Relaxed structures from a DFT study of the reaction O-H* + O-Hf(OMe)3* → (O)2Hf(OMe)2* + MeOH (later ligand exchange; following O-H* + Hf(OMe)4 → O-Hf(OMe)3* + MeOH; the grafted Hf is bonded to one O and two OH of the surface) on amorphous SiO2 with 4.1 OH per nm²

They can include metastable forms and reference structures, such as a clean host or a free molecule. Learned potentials proposed many of the starting structures, and made any amorphous part.

A slab (C2H16HfO62Si29), relaxed in r2SCAN+rVV10 with the first 34 atoms held:
110
Lattice="12.0481 0 0 -0.1842 12.0409 0 0 0 27.5" pbc="T T F"
H 6.495 8.504 6
H 1.397 2.37 6.221
H 5.891 4.253 6.189
H 11.44 11.547 6.236
O 0.269 11.59 6.618
O 0.771 2.226 6.933
O 8.161 3.645 7.092
H 10.634 4.226 7.212
Si 6.606 3.958 7.436
Si 6.571 8.685 7.449
Si 0.771 0.764 7.654
O 7.192 10.182 7.744
H 2.94 4.14 7.884
Si 9.444 3.98 8.027
O 5.941 2.668 8.148
O 7.549 7.546 8.092
O 5.076 8.57 8.086
O 2.237 0.405 8.21
O 6.488 5.182 8.481
O 9.145 0.083 8.704
O 11.695 0.874 8.784
O 9.067 5.368 8.81
O 3.884 10.753 8.875
O 9.703 2.679 8.951
Si 7.654 6.183 8.968
Si 7.948 10.878 9
Si 3.326 0.06 9.346
Si 10.2 1.178 9.301
Si 4.285 9.267 9.312
O 8.806 9.659 9.647
O 2.968 8.441 9.835
O 6.863 11.426 10.101
O 5.329 9.28 10.562
O 2.308 11.819 10.685
Si 3.003 4.292 9.335
O 2.981 5.887 9.488
O 4.473 1.169 9.667
Si 5.369 2.523 9.678
O 4.378 3.752 9.983
O 1.802 3.574 10.163
O 7.309 6.417 10.53
Si 2.844 7.028 10.592
O 6.514 2.668 10.843
O 10.374 1.089 10.897
Si 9.208 9.469 11.208
O 1.414 6.796 11.333
O 10.723 9.927 11.457
O 11.734 3.266 11.593
O 4.129 7.045 11.594
Si 1.301 3.292 11.679
O 9.001 7.956 11.693
Si 7.132 11.505 11.708
O 9.068 3.191 11.784
O 7.997 0.886 11.94
Si 10.458 2.338 11.928
Si 7.65 7.095 11.95
Si 4.966 8.414 11.916
Si 7.63 2.447 12.012
Si 2.013 0.268 12.14
O 8.214 10.382 12.099
O 1.946 1.898 12.232
O 0.349 11.734 12.332
O 6.418 8.027 12.473
O 1.707 4.547 12.658
Si 1.196 6.09 12.783
Si 11.505 10.474 12.756
O 5.917 11.402 12.782
O 4.001 9.28 12.874
O 7.918 6.08 13.165
O 0.344 9.221 13.27
O 2.754 11.617 13.277
O 10.711 1.754 13.408
O 11.728 6.091 13.399
O 7.232 2.697 13.568
O 1.999 7.097 13.785
O 10.485 11.068 13.87
Si 3.379 10.29 13.975
Si 10.361 0.532 14.423
Si 1.219 8.413 14.374
Si 5.955 11.352 14.437
O 8.75 0.626 14.598
Si 8.183 6.586 14.707
O 9.681 7.286 14.678
Si 11.136 6.659 14.817
H 8.006 10.6 14.787
Si 7.58 1.743 14.865
O 2.309 9.474 14.899
O 7.1 10.306 14.938
O 4.556 10.758 14.957
O 6.282 0.79 15.071
H 7.072 8.554 15.072
O 7.096 7.605 15.284
O 0.14 7.758 15.415
O 8.251 5.314 15.652
O 11.19 0.711 15.78
O 10.959 5.38 15.88
O 8.028 2.583 16.144
H 11.705 4.796 16.084
H 11.151 1.607 16.192
Hf 9.198 4.033 16.771
O 10.973 3.065 17.026
H 0.6 2.532 18.113
C 11.568 2.628 18.246
H 11.171 1.652 18.539
O 8.732 4.468 18.55
H 11.372 3.341 19.052
H 7.356 5.861 19.188
C 7.908 4.994 19.559
H 7.197 4.235 19.894
H 8.522 5.3 20.408

A slab (C2H16HfO62Si29), relaxed in r2SCAN+rVV10 with the first 34 atoms held:
110
Lattice="12.0481 0 0 -0.1842 12.0409 0 0 0 27.5" pbc="T T F"
H 6.495 8.504 6
H 1.397 2.37 6.221
H 5.891 4.253 6.189
H 11.44 11.547 6.236
O 0.269 11.59 6.618
O 0.771 2.226 6.933
O 8.161 3.645 7.092
H 10.634 4.226 7.212
Si 6.606 3.958 7.436
Si 6.571 8.685 7.449
Si 0.771 0.764 7.654
O 7.192 10.182 7.744
H 2.94 4.14 7.884
Si 9.444 3.98 8.027
O 5.941 2.668 8.148
O 7.549 7.546 8.092
O 5.076 8.57 8.086
O 2.237 0.405 8.21
O 6.488 5.182 8.481
O 9.145 0.083 8.704
O 11.695 0.874 8.784
O 9.067 5.368 8.81
O 3.884 10.753 8.875
O 9.703 2.679 8.951
Si 7.654 6.183 8.968
Si 7.948 10.878 9
Si 3.326 0.06 9.346
Si 10.2 1.178 9.301
Si 4.285 9.267 9.312
O 8.806 9.659 9.647
O 2.968 8.441 9.835
O 6.863 11.426 10.101
O 5.329 9.28 10.562
O 2.308 11.819 10.685
Si 2.999 4.295 9.338
O 2.981 5.889 9.494
O 4.474 1.168 9.668
Si 5.37 2.524 9.679
O 4.372 3.749 9.984
O 1.794 3.59 10.174
O 7.305 6.426 10.527
Si 2.846 7.03 10.598
O 6.516 2.679 10.844
O 10.38 1.087 10.897
Si 9.219 9.468 11.202
O 1.419 6.798 11.346
O 10.742 9.916 11.422
O 11.733 3.255 11.621
O 4.132 7.05 11.6
Si 1.299 3.298 11.691
O 9.007 7.956 11.692
Si 7.142 11.503 11.709
O 9.076 3.181 11.814
O 8.003 0.888 11.913
Si 7.652 7.1 11.945
Si 4.97 8.418 11.919
Si 10.461 2.317 11.95
Si 7.63 2.443 12.014
Si 2.018 0.277 12.139
O 8.232 10.386 12.095
O 1.956 1.906 12.235
O 0.353 11.744 12.323
O 6.423 8.033 12.476
O 1.694 4.552 12.679
Si 11.525 10.464 12.719
Si 1.193 6.099 12.797
O 5.941 11.401 12.798
O 4.006 9.29 12.874
O 7.918 6.072 13.148
O 0.391 9.222 13.212
O 2.763 11.632 13.276
O 10.724 1.71 13.423
O 11.722 6.121 13.412
O 7.218 2.668 13.57
O 2 7.096 13.809
O 10.49 11.02 13.834
Si 3.388 10.304 13.972
Si 10.345 0.469 14.411
Si 1.232 8.436 14.357
O 8.732 0.57 14.541
Si 5.972 11.336 14.454
Si 8.188 6.55 14.695
O 9.659 7.311 14.665
Si 11.127 6.722 14.817
H 8.001 10.512 14.778
Si 7.597 1.712 14.86
O 2.314 9.495 14.895
O 7.087 10.255 14.948
O 4.56 10.763 14.961
O 6.3 0.768 15.105
H 7.033 8.472 15.109
O 7.075 7.521 15.309
O 0.126 7.832 15.396
O 8.334 5.254 15.594
O 11.125 0.582 15.802
O 11.021 5.477 15.935
O 8.11 2.542 16.12
H 0.882 3.29 16.17
H 11.875 5.111 16.199
H 11.019 1.433 16.29
Hf 9.304 3.992 16.717
O 11.019 2.968 16.915
C 0.354 3.117 17.12
H 0.776 2.208 17.554
H 0.568 3.939 17.815
O 8.855 4.504 18.483
H 7.403 5.878 18.99
C 7.996 5.076 19.436
H 7.321 4.314 19.834
H 8.585 5.485 20.259
